Relaxed structures: CaFI on WSi2N4

In the stack, the two sheets are strained by up to about 3% to share a cell.

The stack (Ca14F14I14N60Si30W15), relaxed in r2SCAN+rVV10:
147
Lattice="8.8002 0 0 1.6172 12.5086 0 0 0 30.3713" pbc="T T F"
N 1.482 0.841 7.009
N 4.416 0.841 7.009
N 7.349 0.841 7.009
N 2.98 3.343 7.009
N 5.913 3.343 7.009
N 8.846 3.343 7.009
N 1.543 5.844 7.009
N 4.476 5.844 7.009
N 7.41 5.844 7.009
N 3.04 8.346 7.009
N 5.974 8.346 7.009
N 8.907 8.346 7.009
N 1.602 10.848 7.009
N 4.535 10.848 7.009
N 7.469 10.848 7.009
Si 2.954 1.667 7.496
Si 5.887 1.667 7.496
Si 8.82 1.667 7.496
Si 1.517 4.169 7.496
Si 4.451 4.169 7.496
Si 7.384 4.169 7.496
Si 3.014 6.67 7.495
Si 5.948 6.67 7.495
Si 8.881 6.67 7.495
Si 1.578 9.173 7.496
Si 4.511 9.173 7.496
Si 7.445 9.173 7.496
Si 3.073 11.674 7.496
Si 6.006 11.674 7.496
Si 8.94 11.674 7.496
N 2.95 1.664 9.232
N 5.884 1.664 9.232
N 8.817 1.664 9.231
N 1.513 4.166 9.232
N 4.446 4.166 9.232
N 7.38 4.166 9.232
N 3.011 6.667 9.232
N 5.944 6.667 9.232
N 8.878 6.667 9.232
N 1.574 9.169 9.232
N 4.507 9.169 9.232
N 7.441 9.169 9.232
N 3.071 11.67 9.232
N 6.005 11.671 9.232
N 8.938 11.67 9.232
W 1.492 2.495 10.484
W 4.425 2.495 10.484
W 7.358 2.495 10.484
W 2.988 4.997 10.485
W 5.922 4.997 10.485
W 8.855 4.997 10.485
W 1.552 7.498 10.484
W 4.486 7.498 10.484
W 7.419 7.498 10.485
W 3.049 10 10.485
W 5.982 10 10.485
W 8.915 9.999 10.485
W 4.545 12.502 10.484
W 7.479 12.502 10.484
W 10.413 12.502 10.484
N 2.951 1.663 11.738
N 5.882 1.665 11.737
N 8.818 1.664 11.735
N 1.512 4.166 11.737
N 4.448 4.165 11.737
N 7.38 4.166 11.738
N 3.01 6.667 11.737
N 5.944 6.667 11.739
N 8.878 6.667 11.739
N 1.574 9.169 11.739
N 4.508 9.168 11.736
N 7.441 9.168 11.738
N 3.07 11.671 11.74
N 6.004 11.672 11.737
N 8.939 11.67 11.736
Si 2.953 1.668 13.475
Si 5.886 1.668 13.474
Si 8.82 1.667 13.471
Si 1.516 4.17 13.473
Si 4.45 4.169 13.473
Si 7.384 4.17 13.474
Si 3.013 6.671 13.473
Si 5.946 6.671 13.476
Si 8.88 6.671 13.475
Si 1.578 9.172 13.476
Si 4.513 9.172 13.471
Si 7.445 9.173 13.475
Si 3.073 11.675 13.477
Si 6.006 11.675 13.472
Si 8.94 11.675 13.47
N 7.349 0.841 13.948
N 1.481 0.843 13.963
N 4.415 0.841 13.965
N 2.978 3.344 13.954
N 5.913 3.344 13.965
N 8.846 3.342 13.958
N 1.543 5.846 13.962
N 4.474 5.844 13.957
N 7.409 5.845 13.962
N 3.043 8.347 13.956
N 5.974 8.347 13.962
N 8.907 8.346 13.964
N 1.601 10.848 13.965
N 4.537 10.847 13.957
N 7.47 10.85 13.952
I 7.34 1.065 17.537
I 3.802 2.849 17.533
I 9.059 4.639 17.53
I 5.521 6.426 17.531
I 1.975 8.211 17.532
I 7.237 9.995 17.532
I 3.696 11.786 17.532
Ca 4.71 0.171 19.187
Ca 1.169 1.957 19.187
Ca 6.429 3.744 19.187
Ca 2.888 5.531 19.187
Ca 8.148 7.319 19.187
Ca 4.608 9.105 19.187
Ca 9.868 10.892 19.187
F 0.311 0.17 20.456
F 2.939 1.064 20.455
F 5.569 1.958 20.456
F 8.2 2.851 20.456
F 2.029 3.744 20.456
F 4.659 4.638 20.455
F 7.289 5.531 20.455
F 1.119 6.424 20.456
F 3.748 7.318 20.455
F 6.378 8.212 20.456
F 9.008 9.105 20.456
F 2.837 9.998 20.456
F 5.467 10.892 20.455
F 8.098 11.785 20.455
Ca 7.34 1.064 21.722
Ca 3.8 2.851 21.722
Ca 9.059 4.638 21.722
Ca 5.519 6.425 21.722
Ca 1.978 8.212 21.722
Ca 7.238 9.999 21.722
Ca 3.697 11.786 21.723
I 4.71 0.17 23.379
I 1.17 1.957 23.379
I 6.429 3.744 23.379
I 2.889 5.531 23.379
I 8.148 7.318 23.378
I 4.608 9.105 23.379
I 9.868 10.892 23.379
